Relaxed structures from a DFT study of these cases:
- an O vacancy with 2 N in place of 2 O beside it near the interface of amorphous Al2O3 on amorphous InGaZnO4
- an O vacancy near the interface of amorphous Al2O3 on amorphous InGaZnO4

They can include metastable forms and reference structures, such as a clean host or a free molecule. Learned potentials proposed many of the starting structures, and made any amorphous part.

A periodic cell (Al52Ga20In20N2O155Zn20, charge +2), relaxed in r2SCAN:
269
Lattice="11 0 0 0 11 0 0 0 25.6374" pbc="T T T"
Ga 8.268 3.699 0.257
O 7.563 9.484 0.253
O 0.255 9.885 0.255
Zn 6.815 0.221 0.626
In 2.567 3.894 0.564
Zn 3.596 0.46 0.704
O 5.668 7.181 0.653
O 8.971 5.281 0.978
Ga 5.675 5.292 1.081
In 10.95 6.077 1.069
O 1.363 7.685 1.145
In 9.393 9.063 1.08
O 5.854 3.216 1.193
In 3.563 7.519 1.154
O 3.825 5.374 1.376
O 9.021 2.608 1.563
Zn 10.926 2.813 1.636
O 0.416 0.905 1.748
O 3.078 2.11 1.69
O 3.328 9.763 1.702
Zn 1.458 9.624 1.851
O 5.576 0.281 2.173
O 0.89 4.393 2.156
O 9.677 7.433 2.475
Ga 5.761 2.043 2.554
O 8.883 10.398 2.692
Zn 8.434 5.735 2.804
O 6.415 5.581 2.871
Ga 10.465 0.214 3.146
O 4.399 7.741 3.181
Ga 2.895 1.858 3.483
Zn 8.792 2.81 3.454
O 0.512 9.65 3.578
In 4.352 9.916 3.578
O 1.187 6.623 3.681
Ga 10.838 7.847 3.826
O 7.107 1.935 3.856
O 4.617 2.644 3.912
Zn 5.027 4.66 3.932
Ga 1.315 4.773 3.94
O 9.3 4.53 4.128
O 1.646 2.889 4.331
Zn 2.992 7.029 4.33
In 6.15 7.415 4.341
O 9.985 1.467 4.363
O 2.994 0.313 4.496
O 3.233 5.094 4.541
O 6.215 9.511 4.483
In 7.769 10.939 4.518
O 8.051 6.981 5.022
O 3.06 8.684 5.31
Zn 1.358 9.557 5.418
Ga 5.861 2.334 5.458
O 6.21 4.184 5.522
Zn 0.083 2.507 5.598
O 10.915 8.031 5.655
O 0.817 4.729 5.87
In 8.353 5.04 5.854
O 9.189 10.168 5.909
In 2.756 3.743 6.137
O 6.864 0.967 6.194
O 5.256 6.81 6.223
O 4.252 2.212 6.525
Zn 0.453 6.433 6.637
In 8.938 8.212 6.572
Zn 2.923 0.637 6.705
O 1.538 2.225 7.047
In 4.013 8.178 7.087
O 9.864 2.225 7.183
Zn 5.663 5.136 7.22
O 1.283 10.282 7.25
O 9.573 6.298 7.325
O 4.378 10.251 7.44
In 10.216 0.076 7.492
O 7.683 4.368 7.68
O 7.223 8.815 7.683
O 2.02 7.272 7.799
O 3.783 4.446 7.874
In 6.497 10.82 7.879
In 8.13 2.474 8.449
Ga 4.347 2.64 8.424
O 6.074 1.976 8.627
Ga 1.258 8.831 8.607
O 10.387 8.889 8.639
O 8.435 0.259 8.671
In 0.333 2.918 8.656
Zn 8.851 5.421 8.919
Zn 2.494 5.675 8.879
O 3.301 1.196 9.019
O 5.988 5.735 9.092
In 6.613 7.684 9.22
O 4.625 8.292 9.292
Ga 4.007 10.371 9.295
O 10.923 0.959 9.467
O 9.619 3.767 9.605
O 1.675 4.066 9.851
Zn 1.691 0.545 10.023
N 2.309 9.7 10.014
O 5.647 10.662 10.097
O 8.354 6.954 10.188
Ga 9.961 7.944 10.198
O 4.515 3.369 10.335
O 0.365 6.829 10.377
Ga 4.951 5.169 10.461
In 9.262 0.254 10.64
Zn 5.95 1.63 10.602
O 3.34 6.189 10.557
O 7.896 1.88 10.689
Ga 4.062 7.826 11.074
Ga 2.849 3.157 11.151
N 2.806 9.207 11.339
O 9.629 9.357 11.387
O 2.075 1.588 11.579
In 1.06 5.391 11.65
In 9.191 3.135 11.659
O 5.591 5.963 11.975
Zn 7.537 6.377 12.044
Zn 5.128 10.461 12.2
O 5.082 1.348 12.318
O 0.043 3.625 12.32
O 5.311 8.557 12.282
O 10.011 1.086 12.511
O 2.793 4.381 12.51
O 8.231 4.701 12.516
Ga 0.813 1.466 12.882
Ga 1.913 9.323 12.975
O 8.053 7.887 13.211
Ga 9.593 8.964 13.207
Zn 4.426 4.959 13.313
O 0.375 8.307 13.399
O 0.408 5.692 13.645
Ga 5.919 2.059 13.743
O 7.773 2.231 13.815
Ga 6.415 8.517 13.801
O 1.407 10.897 13.752
O 5.873 3.89 13.987
Al 7.732 4.117 14.103
O 6.301 10.319 14.084
Al 0.016 4.053 14.167
O 0.787 2.456 14.371
Al 0.519 7.065 14.67
O 2.974 9.104 14.656
O 9.484 10.013 14.687
In 9.262 1.117 14.827
O 9.381 3.842 14.906
O 7.418 5.667 15.04
O 4.083 5.818 15.162
O 5.608 7.689 15.297
O 5.317 1.512 15.428
Al 1.926 10.465 15.441
Al 3.624 7.61 15.478
O 1.973 6.824 15.573
O 10.147 7.303 15.703
Al 6.186 10.992 15.707
O 3.05 3.444 15.761
Al 5.775 5.761 15.795
O 0.677 4.319 15.982
Al 2.409 5.088 16.001
Al 1.381 2.534 16.065
Al 8.567 6.56 16.108
O 2.229 0.993 16.215
Al 9.799 9.057 16.237
O 7.814 0.357 16.282
O 0.543 9.657 16.26
Al 4.555 2.817 16.411
O 8.12 8.318 16.354
O 10.47 1.909 16.513
Al 9.697 3.579 16.715
O 5.664 4.197 16.751
O 5.469 9.792 16.782
Al 6.485 8.285 16.959
O 8.863 5.179 17.21
O 7.981 2.863 17.283
O 3.856 7.735 17.303
O 6.606 6.446 17.361
Al 7.192 4.396 17.643
O 2.76 10.195 17.625
Al 7.842 1.201 17.828
O 2.472 5.279 17.775
O 4.251 1.997 17.921
Al 4.201 9.362 17.924
O 1.52 2.613 17.991
Al 1.024 9.64 17.975
Al 2.618 1.073 18.094
O 10.11 9.162 18.336
Al 2.665 6.906 18.379
O 10.301 3.555 18.483
O 1.322 8.011 18.522
O 6.42 0.553 18.65
Al 10.86 1.815 18.613
Al 1.129 4.34 18.616
O 6.669 8.541 18.726
O 0.861 0.227 18.761
O 9.288 0.863 18.772
O 0.091 5.794 18.832
Al 9.424 5.102 19.195
Al 7.159 6.828 19.175
Al 10.667 7.481 19.226
O 7.419 4.821 19.34
O 8.912 6.909 19.289
Al 5.071 1.56 19.473
Al 9.451 10.316 19.599
O 4.514 9.371 19.678
Al 6.344 10.007 19.835
O 3.303 0.907 19.85
O 3.41 6.766 19.957
O 1.854 4.262 20.308
O 0.447 1.924 20.396
O 5.961 2.848 20.427
O 5.904 6.432 20.374
O 7.982 10.175 20.488
Al 0.964 0.205 20.68
Al 6.112 4.66 20.815
Al 4.808 7.792 20.8
O 2.057 9.768 20.822
O 5.533 0.403 20.884
O 9.74 4.753 20.91
Al 3.72 10.521 20.949
O 0.093 7.508 20.951
O 10.448 10.337 21.012
Al 2.91 5.489 21.071
Al 1.275 3.007 21.453
O 6.171 8.83 21.47
O 4.335 4.592 21.642
Al 6.57 1.71 21.811
Al 0.014 5.814 21.797
Al 1.644 8.19 21.77
O 3.571 8.236 22.046
Al 7.59 9.636 22.134
O 8.248 2.351 22.216
O 1.772 6.288 22.151
O 7.176 4.873 22.299
Al 8.868 4.205 22.38
O 0.98 0.48 22.495
O 2.657 2.472 22.502
O 0.381 3.966 22.602
O 3.833 10.944 22.739
Al 10.596 10.239 22.837
Al 4.098 3.398 22.94
O 6.979 0.125 22.991
O 9.053 9.076 22.965
O 5.584 2.453 23.107
O 9.749 5.956 23.066
Al 2.436 0.859 23.316
O 0.759 8.868 23.268
O 5.011 6.445 23.585
Al 6.564 5.765 23.716
Al 4.12 7.906 23.674
Al 5.327 10.826 23.699
Al 8.678 1.695 23.835
Al 9.253 7.468 23.764
O 9.983 0.505 24.154
O 9.306 3.517 24.175
O 7.559 7.175 24.209
Al 0.103 3.87 24.313
O 5.348 9.133 24.255
O 4.023 3.475 24.712
O 2.819 8.057 24.814
O 2.149 0.486 24.976
Al 5.69 2.66 25.009
Al 1.032 8.393 25.017
O 7.467 1.947 25.136
O 6.649 4.595 25.086
O 5.157 0.826 25.156
O 1.024 5.081 25.18
O 10.259 7.656 25.215
Al 6.539 8.229 25.219
O 0.562 2.52 25.344
Al 0.441 0.7 25.507

A periodic cell (Al52Ga20In20N2O155Zn20, charge +1, net moment 1 μB), relaxed in r2SCAN:
269
Lattice="11 0 0 0 11 0 0 0 25.6374" pbc="T T T"
O 7.583 9.478 0.242
Ga 8.28 3.728 0.327
O 0.275 9.913 0.254
In 2.563 3.929 0.524
O 5.691 7.172 0.648
Zn 6.92 0.242 0.678
Zn 3.554 0.52 0.686
Ga 5.689 5.292 1.098
O 8.97 5.305 1.075
In 10.953 6.123 1.15
In 3.568 7.5 1.106
O 1.383 7.713 1.132
In 9.417 9.082 1.086
O 5.873 3.216 1.198
O 3.835 5.371 1.337
O 9.057 2.637 1.629
O 3.366 9.787 1.602
O 3.092 2.175 1.652
Zn 10.96 2.872 1.659
O 0.403 0.955 1.767
Zn 1.487 9.642 1.843
O 0.93 4.443 2.171
O 5.829 0.269 2.342
O 9.668 7.496 2.527
O 8.836 10.549 2.548
Ga 5.827 2.087 2.592
O 6.406 5.542 2.885
Zn 8.453 5.774 2.934
O 4.332 7.682 3.112
Ga 10.412 0.272 3.152
Ga 2.865 1.972 3.449
Zn 8.867 2.812 3.542
O 0.448 9.692 3.508
In 4.319 9.861 3.498
O 1.129 6.686 3.67
O 7.164 2.043 3.88
O 4.614 2.644 3.905
Ga 10.792 7.925 3.935
Zn 5.015 4.653 3.986
Ga 1.371 4.845 3.958
O 2.919 0.307 4.179
O 9.36 4.519 4.231
In 7.449 10.894 4.225
Zn 2.919 7.102 4.312
In 6.057 7.309 4.344
O 1.664 2.982 4.356
O 6.087 9.369 4.446
O 10.119 1.432 4.548
O 3.241 5.164 4.591
O 7.957 6.89 5.044
Zn 1.632 10.084 5.07
O 3.038 8.793 5.199
Ga 5.734 2.36 5.521
Zn 0.12 2.894 5.637
O 6.169 4.183 5.566
O 8.845 10.073 5.592
O 10.739 8.075 5.725
O 0.853 4.876 5.871
In 8.344 4.988 5.95
O 6.6 0.839 6.02
O 5.095 6.792 6.195
In 2.786 4.002 6.36
O 4.114 2.278 6.57
In 8.794 8.221 6.622
In 9.839 0.474 6.695
Zn 0.376 6.525 6.728
O 0.933 10.696 6.795
In 3.882 8.192 7.045
Zn 2.688 0.868 7.12
O 1.484 2.508 7.149
O 9.75 2.561 7.082
Zn 5.706 5.267 7.313
O 9.49 6.257 7.377
O 4.245 10.218 7.463
O 1.842 7.61 7.656
O 7.526 4.402 7.767
O 7.112 8.814 7.786
In 6.386 10.816 7.8
Ga 0.938 9.283 8.039
O 3.983 4.464 8.088
O 8.452 0.379 8.358
In 8.082 2.533 8.519
Ga 4.344 2.621 8.514
O 10.178 8.892 8.494
O 6.056 1.911 8.599
In 0.264 2.978 8.781
Zn 8.668 5.458 8.994
O 3.249 1.163 9.061
O 5.94 5.958 9.198
Ga 3.883 10.147 9.336
O 10.936 1.047 9.497
In 6.524 7.959 9.538
O 4.437 8.214 9.459
N 2.042 9.601 9.589
O 9.496 3.791 9.667
Zn 2.025 7.594 9.724
O 1.685 3.807 10.025
Ga 4.511 5.178 10.031
O 5.605 10.558 9.99
Zn 1.61 0.388 10.124
Ga 9.953 7.918 10.065
O 8.33 6.992 10.209
In 9.316 0.154 10.369
O 4.52 3.324 10.393
O 0.331 6.8 10.409
Zn 5.954 1.491 10.57
O 7.915 1.7 10.649
O 3.058 6.257 10.668
Ga 2.874 2.927 11.214
O 9.664 9.332 11.275
Ga 4.346 7.555 11.384
In 1.134 5.208 11.557
O 2.145 1.33 11.699
In 9.126 2.994 11.705
O 5.324 5.973 11.866
O 6.039 8.463 11.909
Zn 7.425 6.328 11.962
N 3.454 9.109 12.047
Zn 5.117 10.317 12.171
O 5.14 1.244 12.293
O 10.966 3.545 12.32
O 8.107 4.634 12.434
O 10.025 0.97 12.547
O 2.783 4.162 12.573
Ga 0.818 1.335 12.942
Ga 9.711 8.92 13.076
Zn 4.405 4.844 13.231
Ga 2.063 9.304 13.236
O 8.279 7.721 13.277
O 0.497 8.275 13.36
O 0.485 5.619 13.564
Ga 5.925 2.027 13.7
Ga 6.653 8.462 13.743
O 7.788 2.206 13.768
O 1.42 10.839 13.946
O 5.867 3.854 13.985
O 6.27 10.219 14.047
Al 0.034 4.002 14.111
Al 7.73 4.09 14.065
O 0.818 2.422 14.371
Al 0.572 6.979 14.587
O 9.497 9.952 14.569
In 9.303 1.069 14.755
O 9.393 3.832 14.866
O 3.034 9.115 14.912
O 7.435 5.62 15.02
O 4.109 5.784 15.178
O 5.68 7.656 15.226
O 5.331 1.467 15.397
O 2.001 6.791 15.541
Al 3.677 7.555 15.518
O 10.195 7.251 15.613
Al 1.964 10.431 15.655
Al 6.187 10.935 15.659
O 3.064 3.419 15.78
Al 5.799 5.714 15.768
O 0.68 4.3 15.971
Al 2.43 5.062 15.993
Al 8.622 6.509 16.034
Al 1.387 2.527 16.068
Al 9.819 9 16.055
O 7.829 0.31 16.221
O 2.253 1.014 16.292
O 8.177 8.268 16.346
Al 4.574 2.775 16.399
O 0.469 9.662 16.35
O 10.484 1.889 16.502
Al 9.722 3.561 16.682
O 5.692 4.152 16.737
O 5.489 9.754 16.773
Al 6.52 8.248 16.935
O 8.881 5.162 17.184
O 8.006 2.826 17.25
O 6.605 6.42 17.348
O 3.906 7.684 17.329
Al 7.22 4.361 17.619
O 2.724 10.139 17.594
Al 7.873 1.157 17.778
O 2.471 5.263 17.775
O 4.277 1.976 17.928
Al 4.197 9.338 17.898
O 1.521 2.619 18.021
Al 2.619 1.084 18.131
Al 0.963 9.598 18.068
Al 2.694 6.876 18.393
O 10.294 3.539 18.479
O 10.169 9.123 18.546
O 6.454 0.528 18.637
Al 10.864 1.806 18.616
Al 1.135 4.333 18.629
O 1.352 7.967 18.555
O 6.713 8.523 18.71
O 0.889 0.23 18.794
O 9.303 0.83 18.76
O 0.095 5.773 18.87
Al 9.431 5.07 19.212
Al 7.173 6.801 19.15
O 7.434 4.773 19.324
O 8.915 6.859 19.32
Al 10.667 7.461 19.277
Al 5.105 1.529 19.471
O 4.525 9.35 19.656
Al 9.454 10.318 19.662
Al 6.363 9.98 19.819
O 3.327 0.882 19.858
O 3.438 6.737 19.972
O 1.864 4.261 20.327
O 0.445 1.933 20.414
O 5.982 2.813 20.45
O 5.925 6.403 20.355
O 7.976 10.188 20.522
Al 0.965 0.217 20.708
Al 6.135 4.634 20.803
Al 4.829 7.767 20.785
O 2.052 9.77 20.839
O 5.546 0.367 20.879
O 9.754 4.726 20.935
O 0.098 7.49 20.999
Al 3.739 10.49 20.964
Al 2.931 5.473 21.091
O 10.438 10.384 21.075
Al 1.282 3.009 21.47
O 6.188 8.793 21.46
O 4.362 4.571 21.641
Al 6.588 1.67 21.829
Al 0.036 5.797 21.822
Al 1.649 8.189 21.788
O 3.593 8.261 22.027
O 1.803 6.289 22.17
Al 7.581 9.622 22.154
O 8.258 2.345 22.25
O 7.178 4.864 22.304
Al 8.865 4.204 22.397
O 0.992 0.497 22.518
O 2.679 2.473 22.496
O 0.414 3.979 22.632
O 3.852 10.948 22.765
Al 4.131 3.377 22.936
Al 10.601 10.258 22.875
O 6.966 0.107 23.007
O 9.055 9.083 22.991
O 5.601 2.411 23.131
O 9.764 5.951 23.088
Al 2.453 0.872 23.318
O 0.764 8.88 23.28
O 5.018 6.444 23.566
Al 6.568 5.761 23.721
Al 4.138 7.912 23.655
Al 9.265 7.47 23.777
Al 5.335 10.833 23.751
Al 8.708 1.733 23.875
O 9.996 0.532 24.186
O 9.308 3.543 24.206
O 7.567 7.17 24.204
Al 0.096 3.922 24.337
O 5.36 9.127 24.259
O 4.047 3.471 24.703
O 2.823 8.047 24.78
O 2.139 0.532 24.975
Al 5.71 2.654 25.034
Al 1.04 8.399 25.022
O 6.671 4.597 25.098
O 5.19 0.817 25.232
O 7.499 1.951 25.179
O 1.002 5.138 25.206
O 10.264 7.668 25.232
Al 6.557 8.227 25.223
O 0.567 2.567 25.359
Al 0.437 0.739 25.529

A periodic cell (Al52Ga20In20N2O155Zn20), relaxed in r2SCAN:
269
Lattice="11 0 0 0 11 0 0 0 25.6374" pbc="T T T"
O 7.576 9.484 0.212
O 0.28 9.917 0.234
Ga 8.289 3.759 0.323
In 2.558 3.938 0.509
O 5.684 7.176 0.634
Zn 6.966 0.259 0.704
Zn 3.559 0.532 0.696
Ga 5.68 5.295 1.087
O 8.951 5.337 1.095
In 3.561 7.506 1.096
O 1.378 7.722 1.133
In 9.412 9.088 1.052
O 5.849 3.229 1.179
In 10.944 6.136 1.181
O 3.825 5.38 1.311
O 3.086 2.194 1.649
O 9.082 2.664 1.602
O 3.347 9.796 1.594
O 0.401 0.962 1.742
Zn 10.985 2.884 1.658
Zn 1.468 9.649 1.848
O 0.934 4.463 2.172
O 5.815 0.29 2.342
O 8.786 10.611 2.435
O 9.642 7.537 2.518
Ga 5.788 2.119 2.583
O 6.375 5.547 2.866
Zn 8.427 5.819 2.966
Ga 10.362 0.286 3.094
O 4.283 7.673 3.099
Ga 2.831 2.008 3.448
Zn 8.853 2.869 3.511
O 0.398 9.717 3.494
In 4.253 9.856 3.51
O 1.054 6.691 3.68
O 7.159 2.087 3.821
O 4.582 2.671 3.901
Zn 4.976 4.687 3.991
Ga 1.328 4.852 3.985
Ga 10.74 7.961 3.953
O 2.878 0.334 4.143
In 7.363 10.919 4.122
O 9.363 4.548 4.24
O 1.591 2.985 4.332
Zn 2.862 7.098 4.292
In 6.013 7.309 4.324
O 6.028 9.372 4.431
O 10.09 1.46 4.478
O 3.195 5.166 4.597
O 7.923 6.874 4.982
O 2.954 8.815 5.138
Zn 1.589 10.164 5.074
O 8.769 10.049 5.431
Ga 5.697 2.424 5.52
O 6.169 4.229 5.531
Zn 0.133 2.927 5.668
O 10.644 8.087 5.739
O 6.538 0.87 5.927
O 0.847 4.899 5.911
In 8.304 4.979 5.957
O 5.035 6.805 6.144
In 9.763 0.514 6.47
In 2.784 4.077 6.45
O 4.136 2.378 6.616
In 8.69 8.23 6.569
O 0.793 10.734 6.742
Zn 0.301 6.544 6.767
O 9.73 2.599 7.032
In 3.796 8.233 6.987
Zn 2.728 0.921 7.173
O 1.493 2.519 7.169
O 4.113 10.369 7.322
Zn 5.685 5.382 7.362
O 9.402 6.284 7.383
O 1.724 7.65 7.623
In 6.303 10.798 7.658
O 7.442 4.397 7.769
O 7.068 8.808 7.755
Ga 0.87 9.326 8.006
O 8.414 0.397 8.114
O 4.017 4.535 8.129
In 8.069 2.522 8.51
Ga 4.407 2.678 8.588
O 10.098 9.036 8.619
O 6.071 1.856 8.652
In 0.224 2.993 8.786
Zn 8.535 5.481 9.019
O 4.29 8.224 9.049
O 3.293 1.231 9.136
Ga 3.833 10.134 9.234
O 5.98 6.04 9.295
N 1.978 9.691 9.491
O 9.42 3.778 9.648
In 6.371 8.11 9.595
O 10.914 1.147 9.673
Zn 2.177 7.729 9.759
O 5.661 10.362 9.777
In 9.344 10.882 9.945
O 1.679 3.847 9.983
Ga 4.557 5.242 10.122
Ga 9.97 7.882 10.12
Zn 1.608 0.404 10.185
O 8.319 7.033 10.208
O 4.537 3.393 10.42
O 0.421 6.854 10.398
Zn 6.094 1.166 10.555
O 8.04 1.45 10.585
O 3.142 6.345 10.745
Ga 2.867 2.939 11.15
O 9.713 9.342 11.3
In 1.153 5.246 11.536
O 2.181 1.352 11.738
In 9.164 2.81 11.689
Ga 4.354 7.457 11.8
Zn 7.481 6.271 11.921
O 6.105 8.357 11.857
O 5.35 5.885 12.024
N 3.482 9.034 12.113
O 5.224 1.149 12.26
O 10.93 3.623 12.262
O 8.094 4.522 12.371
O 2.767 4.159 12.53
Zn 4.879 10.286 12.503
O 10.1 1.049 12.788
Ga 0.906 1.323 13.034
Ga 9.746 8.935 13.089
Zn 4.364 4.728 13.303
O 8.342 7.686 13.293
Ga 2.119 9.263 13.269
O 0.519 8.279 13.416
O 0.578 5.612 13.605
Ga 5.948 1.988 13.68
Ga 6.709 8.419 13.707
O 7.791 2.172 13.778
O 5.867 3.799 14.025
Al 0.042 3.998 14.031
Al 7.752 4.049 14.031
O 1.491 10.821 13.987
O 6.274 10.161 14.066
O 0.982 2.54 14.357
Al 0.605 6.975 14.622
O 9.494 9.921 14.602
In 9.318 1.05 14.787
O 9.434 3.827 14.841
O 7.457 5.578 15.008
O 3.046 9.107 15.016
O 4.119 5.767 15.209
O 5.712 7.629 15.22
O 5.323 1.422 15.379
Al 3.698 7.542 15.546
O 2.017 6.783 15.606
O 10.222 7.224 15.644
Al 1.983 10.414 15.695
Al 6.201 10.908 15.666
O 3.088 3.423 15.82
Al 5.821 5.684 15.758
Al 2.437 5.056 16.039
Al 8.64 6.485 16.017
Al 1.413 2.53 16.085
O 0.674 4.291 16.103
Al 9.838 8.97 16.065
O 7.835 0.291 16.233
O 2.268 1.007 16.315
Al 4.603 2.752 16.395
O 8.197 8.237 16.36
O 0.476 9.656 16.384
O 10.534 1.883 16.483
Al 9.81 3.584 16.659
O 5.721 4.123 16.742
O 5.508 9.734 16.785
Al 6.533 8.222 16.929
O 8.05 2.808 17.235
O 8.907 5.149 17.18
O 6.622 6.396 17.343
O 3.941 7.67 17.359
Al 7.259 4.333 17.603
O 2.738 10.139 17.642
Al 7.892 1.151 17.778
O 2.513 5.253 17.817
O 4.306 1.951 17.929
Al 4.214 9.329 17.907
Al 2.639 1.074 18.147
O 1.546 2.6 18.056
Al 0.976 9.588 18.097
Al 2.717 6.873 18.409
O 10.309 3.523 18.49
O 6.479 0.517 18.645
Al 10.883 1.8 18.628
Al 1.143 4.327 18.611
O 1.369 7.955 18.576
O 10.184 9.107 18.575
O 6.729 8.505 18.71
O 0.893 0.221 18.819
O 9.322 0.819 18.759
O 0.104 5.764 18.871
Al 7.186 6.781 19.138
Al 9.445 5.052 19.21
O 7.45 4.749 19.316
O 8.925 6.84 19.331
Al 10.675 7.446 19.284
Al 5.124 1.512 19.474
O 4.546 9.342 19.665
Al 9.47 10.313 19.67
Al 6.382 9.965 19.816
O 3.347 0.876 19.874
O 3.454 6.739 19.992
O 1.862 4.265 20.332
O 5.939 6.388 20.348
O 0.447 1.926 20.436
O 5.996 2.799 20.454
O 7.99 10.181 20.528
Al 0.972 0.213 20.723
Al 6.149 4.621 20.79
Al 4.849 7.756 20.791
O 2.058 9.766 20.844
O 5.566 0.352 20.885
O 9.766 4.713 20.938
O 0.106 7.478 21.006
Al 3.752 10.475 20.972
Al 2.94 5.467 21.092
O 10.444 10.384 21.09
Al 1.289 3.014 21.47
O 6.21 8.775 21.467
O 4.373 4.56 21.633
Al 6.599 1.658 21.831
Al 0.05 5.787 21.823
Al 1.658 8.184 21.788
O 3.607 8.278 22.024
O 1.82 6.289 22.178
Al 7.59 9.619 22.159
O 8.265 2.342 22.255
O 7.184 4.859 22.297
Al 8.868 4.202 22.395
O 1.003 0.484 22.534
O 2.686 2.468 22.49
O 0.433 3.988 22.638
O 3.865 10.951 22.77
Al 4.14 3.368 22.926
Al 10.609 10.255 22.884
O 6.977 0.103 23.015
O 9.064 9.082 22.998
O 5.608 2.402 23.131
O 9.769 5.946 23.084
Al 2.466 0.873 23.321
O 0.768 8.871 23.279
O 5.021 6.446 23.545
Al 6.57 5.762 23.709
Al 4.139 7.913 23.651
Al 9.269 7.465 23.773
Al 5.345 10.836 23.763
Al 8.711 1.739 23.883
O 10.001 0.54 24.188
O 9.313 3.551 24.204
O 7.568 7.171 24.192
Al 0.098 3.94 24.339
O 5.355 9.126 24.256
O 4.049 3.474 24.689
O 2.821 8.038 24.773
O 2.152 0.541 24.978
Al 5.711 2.651 25.031
Al 1.04 8.394 25.021
O 6.679 4.605 25.089
O 5.197 0.819 25.24
O 7.502 1.958 25.183
O 0.987 5.16 25.214
O 10.264 7.665 25.227
Al 6.554 8.227 25.211
O 0.587 2.58 25.346
Al 0.446 0.748 25.517
